Relaxed crystal structures

Pm2S3 (R-3c), relaxed in r2SCAN:
{"group": "R-3c", "cell": {"a": 7.126, "c": 18.873}, "sites": [["Pm", "12c", 0, 0, 0.147], ["S", "18e", 0.2972, 0, 0.25]]}
